Relaxed structures from a DFT study of the aqueous equilibrium [Fe(OH)3(H2O)3] ⇌ [Fe(OH)4]⁻ + 2 H2O + H⁺

They can include metastable forms and fragments. Learned potentials proposed many of the starting structures.

A dissolved species (1 Fe, 5 H and 4 O atoms, sextet), relaxed in B3LYP-D4 in a continuum of water:
10
pbc="F F F"
Fe 0.043 -0.322 -0.298
O -0.384 -2.009 0.345
O 1.801 -0.315 -0.883
O -1.279 0.453 -1.331
O 0.119 0.963 1.349
H -1.324 -2.248 0.373
H 2.087 0.437 -1.426
H -0.734 1.208 1.749
H -1.021 1.142 -1.963
H 0.693 0.691 2.086

A dissolved species (1 Fe, 7 H and 5 O atoms, sextet), relaxed in B3LYP-D4 in a continuum of water:
13
pbc="F F F"
Fe 0.14 -0.013 -0.107
O 1.686 0.426 1.422
O -1.5 -0.606 -1.48
O 0.293 1.642 -0.974
O 1.244 -1.334 -0.847
O -0.982 -0.255 1.384
H 1.423 1.133 2.034
H -0.192 2.386 -0.584
H 1.38 -2.141 -0.327
H -1.918 -0.394 1.177
H -1.814 -1.514 -1.337
H -2.293 -0.049 -1.405
H 2.532 0.719 1.043

A dissolved species (1 Fe, 5 H and 4 O atoms, sextet), relaxed in B3LYP-D4 in a continuum of water:
10
pbc="F F F"
Fe 0.201 -0.269 -0.304
O -0.158 -1.975 0.321
O 1.952 -0.126 -0.9
O -1.034 0.531 -1.423
O 0.211 0.839 1.472
H -1.088 -2.249 0.361
H 2.127 0.518 -1.604
H 0.292 1.805 1.381
H -1.957 0.236 -1.37
H -0.546 0.69 2.065

A dissolved species (1 Fe, 9 H and 6 O atoms, sextet), relaxed in B3LYP-D4 in a continuum of water:
16
pbc="F F F"
Fe 0.193 -0.115 -0.75
O 1.426 -0.067 1.155
O 1.435 1.111 -1.526
O 1.008 -1.79 -1.177
O -1.226 -0.061 -2.029
O -1.196 -1.221 0.664
O -0.78 1.627 0.324
H 1.789 -1.985 -0.637
H -1.743 1.637 0.204
H -1.49 -0.716 1.44
H -1.966 -0.645 -1.805
H 1.872 0.785 1.288
H 1.166 2.038 -1.435
H 0.937 -0.23 1.978
H -0.641 1.655 1.285
H -0.783 -2.023 1.022

A dissolved species (1 Fe, 9 H and 6 O atoms, sextet), relaxed in B3LYP-D4 in a continuum of water:
16
pbc="F F F"
Fe 0.039 0.363 -0.505
O 0.102 -0.971 1.486
O -0.009 1.41 -2.088
O -1.608 0.963 0.265
O -1.017 -1.387 -1.364
O 1.713 -0.477 -0.884
O 1.114 1.836 0.759
H 2.1 -1.105 -0.259
H -0.765 -1.345 1.708
H 1.965 1.495 1.081
H -0.483 -2.197 -1.316
H -1.829 0.689 1.166
H -0.786 1.985 -2.157
H -1.841 -1.592 -0.892
H 0.613 2.073 1.557
H 0.694 -1.739 1.441

A dissolved species with 12 outer waters (1 Fe, 31 H and 17 O atoms, sextet), relaxed in B3LYP-D4 in a continuum of water:
49
pbc="F F F"
Fe 0.239 -0.309 0.547
O 1.904 0.496 1.643
O -1.227 -1.495 -0.453
O -0.422 1.363 -0.014
O 1.513 -1.041 -0.699
O -0.355 -1.002 2.217
H 1.637 1.275 2.203
H -1.163 1.749 0.513
H 2.363 -0.568 -0.711
H -1.012 -1.72 2.161
H -1.644 -2.161 0.15
H -1.961 -1.023 -0.929
H 2.593 0.822 1.011
O -2.485 2.339 1.58
H -2.427 3.295 1.723
H -2.137 1.934 2.41
O 0.579 3.494 -3.372
H -0.017 2.717 -3.227
H 1.195 3.212 -4.066
O -1.236 1.038 3.643
H -1.582 0.767 4.505
H -0.935 0.203 3.17
O -0.97 1.338 -2.664
H -0.774 1.399 -1.69
H -0.411 0.576 -2.958
O -1.985 -3.258 1.433
H -2.839 -3.714 1.466
H -1.289 -3.962 1.338
O 1.027 2.507 3.217
H 0.768 3.269 2.677
H 0.177 2.065 3.463
O 3.48 1.239 -0.429
H 4.354 1.636 -0.3
H 2.865 1.991 -0.649
O 0.664 -0.804 -3.244
H 0.143 -1.595 -3.45
H 0.972 -0.938 -2.305
O 1.775 -3.698 -0.609
H 1.625 -3.993 -1.519
H 1.686 -2.703 -0.642
O 0.107 -4.936 1.155
H -0.084 -5.811 0.785
H 0.703 -4.498 0.491
O 1.556 3.094 -0.765
H 1.308 3.303 -1.693
H 0.823 2.508 -0.446
O -3.125 -0.148 -1.838
H -3.51 -0.688 -2.544
H -2.466 0.437 -2.287

A dissolved species with 12 outer waters (1 Fe, 31 H and 17 O atoms, sextet), relaxed in B3LYP-D4 in a continuum of water:
49
pbc="F F F"
Fe -0.169 -0.071 0.353
O 1.57 0.848 1.138
O -1.963 -0.95 -0.378
O -0.008 0.951 -1.288
O 0.657 -1.77 0.328
O -1.123 0.643 1.835
H 1.501 1.838 1.23
H 0.791 1.501 -1.276
H 0.89 -2.126 1.217
H -2.091 0.47 1.852
H -1.761 -1.643 -1.051
H -2.687 -0.362 -0.712
H 2.386 0.683 0.591
O -0.068 -0.406 4.067
H -0.461 0.031 3.26
H 0.546 0.247 4.434
O -3.884 0.865 -0.926
H -3.31 1.63 -1.193
H -4.566 0.772 -1.608
O 2.548 -1.781 -1.579
H 1.993 -1.447 -2.318
H 1.898 -1.837 -0.825
O -0.721 -2.895 -1.841
H -0.324 -2.289 -2.503
H -0.159 -2.749 -1.046
O -1.995 2.724 -1.373
H -1.229 2.08 -1.426
H -1.936 3.286 -2.159
O -1.383 3.317 1.314
H -1.303 2.361 1.565
H -1.646 3.279 0.369
O 3.7 0.409 -0.448
H 4.509 0.144 0.015
H 3.388 -0.407 -0.919
O 1.315 3.522 1.38
H 1.646 3.971 0.586
H 0.324 3.573 1.316
O 0.532 -0.814 -3.245
H 0.497 -0.42 -4.129
H 0.285 -0.094 -2.6
O -3.931 0.41 1.814
H -4.299 1.163 2.301
H -4.053 0.635 0.865
O 3.044 -4.422 -2.23
H 4.005 -4.537 -2.238
H 2.906 -3.472 -2
O 1.2 -2.567 2.942
H 2.147 -2.509 3.14
H 0.795 -1.786 3.398

A dissolved species with 12 outer waters (1 Fe, 33 H and 18 O atoms, sextet), relaxed in B3LYP-D4 in a continuum of water:
52
pbc="F F F"
Fe 0.897 -0.241 -0.367
O 1.958 -0.469 1.554
O 2.494 0.695 -0.988
O 1.422 -2.046 -0.894
O -0.275 0.131 -1.89
O -0.693 -1.289 0.765
O 0.12 1.595 0.429
H 2.332 -2.054 -1.246
H -0.846 1.706 0.598
H -1.127 -0.835 1.532
H -0.319 -0.65 -2.468
H 2.709 0.167 1.571
H 2.262 1.288 -1.728
H 1.428 -0.248 2.358
H 0.594 2.028 1.181
H -0.315 -2.139 1.103
O -2.867 0.506 -1.51
H -1.877 0.435 -1.673
H -3.11 -0.425 -1.319
O -2.686 -2.225 -0.908
H -3.25 -2.871 -0.456
H -2.021 -1.937 -0.238
O 1.053 2.082 -3.189
H 0.48 1.392 -2.755
H 0.71 2.928 -2.866
O 1.458 2.679 2.552
H 1.156 1.972 3.17
H 1.145 3.517 2.922
O 4.11 -1.277 -1.829
H 3.592 -0.481 -1.524
H 4.779 -1.417 -1.143
O -2.582 1.805 0.807
H -2.822 1.362 -0.054
H -3.013 2.672 0.811
O -0.488 -2.905 -2.645
H -1.302 -2.778 -2.118
H 0.241 -2.658 -2.021
O -1.961 0.063 2.754
H -2.714 -0.364 3.188
H -2.333 0.757 2.154
O 3.734 1.657 1.188
H 3.33 1.45 0.303
H 3.061 2.198 1.646
O 0.548 0.399 3.741
H 0.671 0.037 4.631
H -0.409 0.287 3.52
O 0.716 -3.583 1.138
H 1.098 -3.145 0.324
H 0.252 -4.369 0.813
O -4.123 1.402 -3.794
H -3.656 1.088 -2.982
H -3.557 2.104 -4.146

A dissolved species with 12 outer waters (1 Fe, 33 H and 18 O atoms, sextet), relaxed in B3LYP-D4 in a continuum of water:
52
pbc="F F F"
Fe -0.057 -0.239 0.49
O 1.215 -0.652 2.223
O 1.215 1.086 -0.079
O 0.686 -1.846 -0.351
O -1.458 0.079 -0.83
O -1.464 -1.674 1.493
O -1.039 1.138 1.855
H 1.525 -1.691 -0.809
H -1.359 1.969 1.398
H -1.616 -1.435 2.42
H -1.914 -0.754 -1.032
H 1.216 0.076 2.884
H 0.84 1.92 -0.438
H 1.083 -1.495 2.728
H -0.424 1.45 2.556
H -1.063 -2.576 1.507
O -1.248 -2.889 -1.901
H -1.043 -2.756 -2.838
H -0.488 -2.481 -1.401
O 0.054 -3.946 1.154
H -0.443 -4.573 0.579
H 0.441 -3.269 0.533
O -3.028 2.143 -1.532
H -2.49 1.344 -1.272
H -2.495 2.546 -2.246
O -1.837 3.384 0.623
H -1.011 3.619 0.144
H -2.403 3.021 -0.101
O 1.044 1.74 3.557
H 1.774 2.097 2.986
H 1.223 2.022 4.466
O -0.961 2.978 -3.331
H -0.875 3.395 -4.201
H -0.639 2.04 -3.432
O 2.83 2.362 1.632
H 3.659 1.872 1.736
H 2.289 1.831 0.979
O -0.214 0.399 -3.248
H 0.745 0.324 -3.043
H -0.656 0.258 -2.37
O 0.883 -3.005 3.563
H 0.605 -3.536 2.78
H 1.731 -3.383 3.84
O 2.426 0.199 -2.295
H 3.048 0.878 -2.594
H 2.055 0.543 -1.433
O 0.369 3.599 -1.038
H -0.047 3.5 -1.931
H 1.066 4.264 -1.136
O -1.431 -5.347 -0.734
H -1.387 -4.521 -1.279
H -0.932 -6.009 -1.234

A dissolved species (1 Fe, 4 H and 4 O atoms, charge -1, sextet), relaxed in B3LYP-D4 in a continuum of water:
9
pbc="F F F"
Fe -0.001 0.002 0.003
O -1.576 1.052 0.095
O -0.37 -1.854 0.076
O 0.8 0.509 -1.638
O 1.143 0.302 1.483
H 1.126 1.2 1.848
H -0.571 -2.277 -0.772
H -2.312 0.661 0.589
H 1.762 0.404 -1.684

A dissolved species (1 Fe, 4 H and 4 O atoms, charge -1, sextet), relaxed in B3LYP-D4 in a continuum of water:
9
pbc="F F F"
Fe 0.003 -0.001 -0.004
O 1.611 0.897 0.439
O -1.498 1.155 -0.066
O 0.017 -0.741 -1.747
O -0.112 -1.315 1.355
H 1.874 1.621 -0.148
H -1.673 1.67 0.736
H 0.688 -1.42 -1.914
H -0.91 -1.865 1.349

A dissolved species (1 Fe, 4 H and 4 O atoms, charge -1, sextet), relaxed in B3LYP-D4 in a continuum of water:
9
pbc="F F F"
Fe -0.162 -0.09 -0.007
O 0.47 -1.668 -0.852
O -0.518 1.299 -1.244
O -1.826 -0.487 0.803
O 1.137 0.438 1.268
H 1.387 -1.618 -1.162
H -1.802 -0.642 1.76
H 0.109 1.375 -1.98
H 1.206 1.393 1.413

A dissolved species (1 Fe, 4 H and 4 O atoms, charge -1, sextet), relaxed in B3LYP-D4 in a continuum of water:
9
pbc="F F F"
Fe -0.102 -0.042 -0.141
O -1.514 0.37 -1.337
O -0.777 -1.41 0.98
O 1.39 -0.618 -1.161
O 0.441 1.467 0.866
H 0.03 1.553 1.74
H -0.116 -2.021 1.338
H 2.234 -0.6 -0.685
H -1.586 1.3 -1.599

A dissolved species with 12 outer waters (1 Fe, 28 H and 16 O atoms, charge -1, sextet), relaxed in B3LYP-D4 in a continuum of water:
45
pbc="F F F"
Fe 0.146 -0.225 -0.099
O 1.453 0.91 0.688
O -1.502 0.68 -0.39
O 0.696 -0.78 -1.828
O -0.045 -1.666 1.093
H 1.534 1.791 0.25
H -2.067 0.811 0.406
H 1.646 -1.018 -1.93
H -0.452 -2.472 0.7
O 3.418 -1.431 -1.983
H 3.666 -1.011 -1.12
H 3.866 -0.9 -2.658
O -1.272 -3.866 -0.182
H -1.322 -3.431 -1.074
H -2.192 -3.936 0.114
O -1.627 -0.976 3.176
H -1.034 -0.544 3.834
H -1.028 -1.249 2.429
O 0.082 0.281 4.973
H 0.796 0.617 4.37
H -0.326 1.077 5.345
O 3.843 -0.313 0.476
H 2.979 0.177 0.568
H 4.527 0.371 0.515
O -0.781 2.787 -1.94
H -0.59 2.227 -2.726
H -1.12 2.113 -1.295
O -1.201 -2.568 -2.581
H -1.932 -1.913 -2.622
H -0.423 -1.993 -2.356
O 1.591 3.317 -0.719
H 0.727 3.192 -1.194
H 1.465 4.107 -0.173
O -0.43 0.704 -3.816
H 0.067 0.177 -3.137
H -1.354 0.429 -3.655
O -2.813 -0.276 -2.525
H -3.763 -0.099 -2.469
H -2.41 0.092 -1.688
O 2.027 1.149 3.282
H 1.787 1.051 2.317
H 2.847 0.645 3.386
O -3.005 0.996 1.945
H -3.923 0.704 1.845
H -2.552 0.263 2.446

A dissolved species with 12 outer waters (1 Fe, 28 H and 16 O atoms, charge -1, sextet), relaxed in B3LYP-D4 in a continuum of water:
45
pbc="F F F"
Fe 0.021 0.005 -0.037
O 1.636 0.917 0.358
O -1.492 1.134 0.162
O -0.009 -0.583 -1.837
O -0.049 -1.446 1.182
H 1.752 1.768 -0.126
H -1.731 1.332 1.097
H 0.838 -0.973 -2.156
H -0.77 -2.095 1.006
O 1.771 3.273 -1.13
H 0.794 3.307 -1.313
H 1.958 4.071 -0.612
O -2.322 -2.02 -1.958
H -2.911 -1.244 -1.831
H -1.425 -1.598 -1.986
O -2.158 -3.15 0.516
H -2.258 -2.798 -0.409
H -1.891 -4.075 0.406
O -2.028 1.554 2.878
H -1.317 0.948 3.216
H -1.753 2.441 3.157
O -1.414 1.12 -3.439
H -2.285 0.976 -3.021
H -0.829 0.5 -2.931
O 2.226 1.196 2.953
H 2.043 1.104 1.975
H 3.05 0.708 3.1
O -0.915 3.168 -1.56
H -1.042 2.608 -2.359
H -1.157 2.537 -0.835
O -3.471 0.49 -1.527
H -4.339 0.78 -1.211
H -2.813 0.759 -0.825
O 2.267 -2.72 1.608
H 1.389 -2.262 1.481
H 2.486 -2.588 2.542
O -0.081 -0.219 3.609
H -0.123 -0.749 2.772
H 0.762 0.282 3.506
O 2.491 -1.629 -2.547
H 2.932 -1.445 -1.676
H 2.471 -2.595 -2.619
O 3.553 -0.952 -0.118
H 2.926 -0.197 0.032
H 3.219 -1.635 0.51

A dissolved species with 12 outer waters (1 Fe, 28 H and 16 O atoms, charge -1, sextet), relaxed in B3LYP-D4 in a continuum of water:
45
pbc="F F F"
Fe 0.514 0.334 0.147
O 1.835 1.524 0.78
O -1.235 1.06 0.327
O 0.701 0.021 -1.728
O 0.718 -1.248 1.15
H 1.702 2.455 0.492
H -1.462 1.346 1.245
H 1.527 -0.446 -1.988
H -0.101 -1.789 1.205
O -1.627 -2.875 0.997
H -2.208 -2.203 0.577
H -1.267 -3.38 0.236
O -0.453 -3.922 -1.353
H -0.716 -4.703 -1.861
H -0.776 -3.132 -1.869
O -0.041 1.935 -3.424
H 0.256 1.191 -2.825
H -0.696 1.535 -4.015
O 2.03 -3.115 -0.341
H 1.635 -2.417 0.247
H 1.238 -3.523 -0.755
O 3.022 -1.471 -2.268
H 2.716 -2.141 -1.601
H 2.996 -1.934 -3.119
O -1.133 3.285 -1.248
H -1.248 2.496 -0.656
H -0.816 2.887 -2.092
O -1.306 -1.631 -2.5
H -0.555 -1.025 -2.258
H -2.011 -1.377 -1.865
O 2.422 1.218 3.338
H 2.221 1.38 2.368
H 2.715 2.074 3.685
O -2.952 -0.831 -0.38
H -2.373 -0.058 -0.105
H -3.865 -0.511 -0.365
O 0.026 0.446 4.365
H 0.015 0.679 5.305
H 0.917 0.74 4.036
O 1.207 4.135 -0.101
H 1.789 4.437 -0.813
H 0.358 3.888 -0.552
O -1.831 1.834 2.921
H -2.703 1.502 3.182
H -1.187 1.331 3.482

A dissolved species with 12 outer waters (1 Fe, 28 H and 16 O atoms, charge -1, sextet), relaxed in B3LYP-D4 in a continuum of water:
45
pbc="F F F"
Fe -0.403 0.121 -0.433
O 1.091 0.883 0.467
O -1.958 1.156 -0.175
O -0.078 0.094 -2.305
O -0.623 -1.637 0.24
H 1.365 1.748 0.081
H -2.204 1.225 0.775
H 0.762 -0.379 -2.517
H -1.178 -2.222 -0.327
O 1.507 -2.842 1.402
H 0.712 -2.46 0.944
H 1.428 -2.495 2.316
O 1.255 1.017 3.116
H 1.196 0.983 2.116
H 2.115 1.421 3.305
O -1.62 -1.482 2.757
H -1.303 -1.576 1.819
H -0.795 -1.564 3.282
O 1.734 3.301 -0.787
H 2.65 3.323 -1.102
H 1.185 3.149 -1.601
O -2.262 -3.124 -1.47
H -2.248 -2.486 -2.227
H -1.841 -3.927 -1.812
O -2.321 3.345 -1.637
H -2.253 4.115 -1.052
H -2.215 2.551 -1.036
O 0.969 -1.563 3.86
H 1.264 -1.721 4.769
H 1.152 -0.604 3.67
O -2.401 1.13 2.627
H -1.68 1.66 3
H -2.104 0.189 2.739
O 2.324 -1.321 -2.592
H 2.646 -1.218 -1.658
H 3.001 -0.896 -3.139
O -2.101 -1.234 -3.452
H -1.355 -0.697 -3.062
H -2.868 -0.641 -3.449
O 0.092 2.753 -2.902
H -0.766 3.061 -2.528
H 0.058 1.771 -2.769
O 3.041 -0.968 0.029
H 2.404 -0.226 0.195
H 2.627 -1.714 0.524

A dissolved species with 12 outer waters (1 Fe, 28 H and 16 O atoms, charge -1, sextet), relaxed in B3LYP-D4 in a continuum of water:
45
pbc="F F F"
Fe 0.174 0.151 0.725
O 1.785 0.898 1.36
O -1.235 1.417 0.638
O 0.376 -0.488 -1.057
O -0.239 -1.258 1.927
H 2.012 1.768 0.958
H -1.686 1.612 1.492
H 1.239 -0.918 -1.259
H -0.902 -1.902 1.587
O -2.927 0.774 -1.421
H -2.376 1.022 -0.635
H -2.733 -0.179 -1.541
O -0.246 3.374 -0.952
H -0.657 2.758 -0.289
H -0.249 2.822 -1.763
O 2.052 -2.67 2.499
H 2.727 -2.143 2.024
H 1.21 -2.184 2.312
O 2.864 -1.693 -1.504
H 3.278 -1.409 -0.651
H 3.358 -1.223 -2.192
O -1.839 -1.848 -1.607
H -0.95 -1.406 -1.477
H -1.771 -2.358 -2.427
O -2.134 -3.021 0.845
H -2.061 -2.698 -0.087
H -1.777 -3.921 0.826
O -0.362 0.198 -5.385
H -0.449 0.58 -4.476
H -1.031 -0.5 -5.422
O 2.275 3.363 0.088
H 2.905 3.228 -0.636
H 1.385 3.406 -0.351
O -2.419 1.873 3.137
H -1.992 1.109 3.603
H -3.364 1.657 3.116
O -0.541 1.294 -2.872
H -1.475 1.231 -2.574
H -0.093 0.653 -2.255
O 3.676 -0.903 0.981
H 3.029 -0.151 1.143
H 4.554 -0.567 1.214
O -1.048 -0.215 4.247
H -0.752 -0.662 3.402
H -1.589 -0.874 4.708

A dissolved species with 12 outer waters (1 Fe, 28 H and 16 O atoms, charge -1, sextet), relaxed in B3LYP-D4 in a continuum of water:
45
pbc="F F F"
Fe 0.282 -0.012 0.405
O 1.808 1.007 0.789
O -1.289 1.045 0.204
O 0.497 -0.993 -1.211
O 0.043 -1.217 1.86
H 1.895 1.835 0.259
H -1.912 0.974 0.965
H 1.377 -1.419 -1.327
H -0.696 -1.845 1.682
O -2.99 0.862 2.414
H -3.561 0.087 2.311
H -2.301 0.583 3.068
O -2.183 -2.757 1.148
H -2.148 -2.581 0.172
H -2.118 -3.719 1.232
O -0.874 3.674 -0.093
H -1.059 2.697 0.002
H -1.405 3.958 -0.852
O -1.927 -2.164 -1.513
H -0.988 -1.847 -1.455
H -2.417 -1.342 -1.72
O 3.088 -2.043 -1.427
H 3.408 -1.656 -0.569
H 3.135 -3.002 -1.303
O 3.782 -0.847 0.928
H 3.139 -0.093 0.859
H 3.359 -1.442 1.59
O 1.805 3.35 -0.75
H 1.763 3.055 -1.69
H 0.868 3.557 -0.526
O 2.289 -2.407 2.709
H 1.425 -2.015 2.399
H 2.252 -3.338 2.444
O -2.703 0.534 -1.994
H -2.223 0.778 -1.15
H -3.521 1.052 -1.997
O -0.865 0.129 3.985
H -1.046 -0.508 4.692
H -0.472 -0.408 3.24
O -0.221 0.462 -3.358
H 0.106 -0.093 -2.598
H -1.143 0.657 -3.094
O 1.591 2.48 -3.378
H 1.27 3.185 -3.959
H 0.88 1.785 -3.395
